Relaxed surfaces of SnNZr3 (Pm-3m)

Miller indices refer to the conventional cell with roughly a = 4.5 Å. A slab's termination, or an adsorbate's site, needn't be the most stable one. Unless it was free, the lattice is the bulk crystal's, which may come from another functional.

A (100) slab (3 N, 3 Sn and 9 Zr atoms), relaxed in r2SCAN with the first 5 atoms held:
15
Lattice="4.516 0 0 0 4.516 0 0 0 26.2901" pbc="T T F"
Sn 0 0 12.016
Zr 2.258 2.258 12.016
Zr 2.258 0 14.274
Zr 0 2.258 14.274
N 2.258 2.258 14.274
Sn 0 0 7.585
Zr 2.258 2.258 7.654
N 2.258 2.258 9.637
Zr 2.258 0 10.006
Zr 0 2.258 10.006
Sn 0 0 16.499
Zr 2.258 2.258 16.467
Zr 2.258 0 18.519
Zr 0 2.258 18.519
N 2.258 2.258 18.858

A (110) slab (4 N, 4 Sn and 12 Zr atoms, net moment 0.5 μB), relaxed in r2SCAN with the first 8 atoms held:
20
Lattice="4.516 0 0 0 6.3866 0 0 0 27.7732" pbc="T T F"
Sn 0 0 12.29
Zr 0 3.193 12.29
N 2.258 3.193 12.29
Zr 2.258 1.597 13.887
Zr 2.258 4.79 13.887
Zr 0 0 15.483
N 2.258 0 15.483
Sn 0 3.193 15.483
Zr 2.258 1.441 7.971
N 2.258 6.198 9.11
Sn 0 2.925 9.16
Zr 0 6.024 9.223
Zr 2.258 4.509 10.515
Zr 2.258 1.377 10.877
Zr 2.258 4.571 16.896
Zr 2.258 1.316 17.259
Zr 0 2.831 18.55
Sn 0 6.118 18.614
N 2.258 3.004 18.663
Zr 2.258 4.635 19.803

A (111) slab (8 N, 8 Sn and 24 Zr atoms, net moment 5.7 μB), relaxed in r2SCAN with the first 18 atoms held:
40
Lattice="6.3866 0 0 0 11.062 0 0 0 25.4293" pbc="T T F"
Sn 0 0 11.411
Zr 3.193 0 11.411
Zr 1.597 2.765 11.411
Zr 4.79 2.765 11.411
Zr 0 5.531 11.411
Sn 3.193 5.531 11.411
Zr 1.597 8.296 11.411
Zr 4.79 8.296 11.411
N 0 3.687 12.715
N 3.193 9.218 12.715
Zr 0 1.844 14.018
Sn 3.193 1.844 14.018
Zr 1.597 4.609 14.018
Zr 4.79 4.609 14.018
Sn 0 7.375 14.018
Zr 3.193 7.375 14.018
Zr 1.597 10.14 14.018
Zr 4.79 10.14 14.018
N 0 0.022 7.989
Sn 0 3.762 8.629
Sn 3.193 9.174 8.671
Zr 1.622 0.991 8.755
Zr 4.764 0.991 8.755
Zr 0 9.211 8.78
Zr 3.193 3.754 8.931
Zr 1.582 6.478 8.881
Zr 4.805 6.478 8.881
N 3.193 1.835 10.053
N 0 7.39 10.076
N 0 0.009 15.376
N 3.193 5.516 15.353
Zr 1.612 6.428 16.548
Zr 4.775 6.428 16.548
Zr 0 9.151 16.498
Zr 3.193 3.695 16.649
Zr 1.571 0.853 16.675
Zr 4.816 0.853 16.675
Sn 0 3.732 16.758
Sn 3.193 9.144 16.801
N 3.193 1.821 17.44

A (310) slab (16 N, 16 Sn and 48 Zr atoms, net moment 1.9 μB), relaxed in r2SCAN with the first 26 atoms held:
80
Lattice="9.032 0 0 0 14.2809 0 0 0 26.4247" pbc="T T F"
Zr 0 0 11.784
N 2.258 0 11.784
Zr 4.516 0 11.784
N 6.774 0 11.784
Sn 0 7.14 11.784
Sn 4.516 7.14 11.784
Zr 2.258 4.998 12.498
Zr 6.774 4.998 12.498
Zr 2.258 12.139 12.498
Zr 6.774 12.139 12.498
Sn 0 2.856 13.212
Sn 4.516 2.856 13.212
Zr 0 9.997 13.212
N 2.258 9.997 13.212
Zr 4.516 9.997 13.212
N 6.774 9.997 13.212
Zr 2.258 0.714 13.926
Zr 6.774 0.714 13.926
Zr 2.258 7.855 13.926
Zr 6.774 7.855 13.926
Zr 0 5.712 14.64
N 2.258 5.712 14.64
Zr 4.516 5.712 14.64
N 6.774 5.712 14.64
Sn 0 12.853 14.64
Sn 4.516 12.853 14.64
Sn 0.005 5.582 7.659
N 1.899 12.672 7.893
Zr 9.006 12.987 7.951
Zr 6.945 3.493 8.444
Zr 2.024 3.453 8.461
Zr 6.722 10.706 8.62
Zr 2.307 10.768 8.615
Zr 0.043 8.471 8.742
N 2.304 8.566 8.861
N 6.808 8.594 8.857
Sn 8.974 1.432 9.047
Sn 4.508 1.737 8.97
Zr 4.526 8.663 9.276
Zr 2.208 6.495 9.575
Zr 6.833 6.505 9.57
Zr 2.464 13.891 9.563
Zr 6.489 13.892 9.674
N 2.271 4.306 10.291
N 6.755 4.32 10.292
Sn 8.998 11.36 10.428
Sn 4.51 11.516 10.411
Zr 4.508 4.454 10.463
Zr 9.027 4.275 10.563
Zr 2.102 9.181 11.17
Zr 6.931 9.175 11.16
Zr 2.261 2.226 11.313
Zr 6.754 2.233 11.295
Zr 2.238 3.479 15.13
Zr 6.777 3.486 15.112
Zr 2.415 10.818 15.265
Zr 6.618 10.813 15.254
Zr 4.511 1.438 15.862
Zr 9.024 1.259 15.962
Sn 9.026 8.477 16.014
Sn 4.481 8.634 15.997
N 2.239 1.392 16.132
N 6.787 1.406 16.134
Zr 1.973 6.102 16.75
Zr 6.724 13.499 16.85
Zr 6.98 6.102 16.862
Zr 2.317 13.488 16.855
Zr 0.01 11.33 17.149
Sn 4.457 4.28 17.378
Sn 9.024 3.975 17.454
N 2.292 11.4 17.568
N 6.82 11.428 17.564
Zr 4.559 11.523 17.683
Zr 6.823 9.226 17.81
Zr 2.206 9.287 17.805
Zr 2.429 2.22 17.981
Zr 6.54 2.26 17.963
Zr 4.49 7.007 18.474
N 6.415 7.321 18.532
Sn 4.521 0.13 18.766
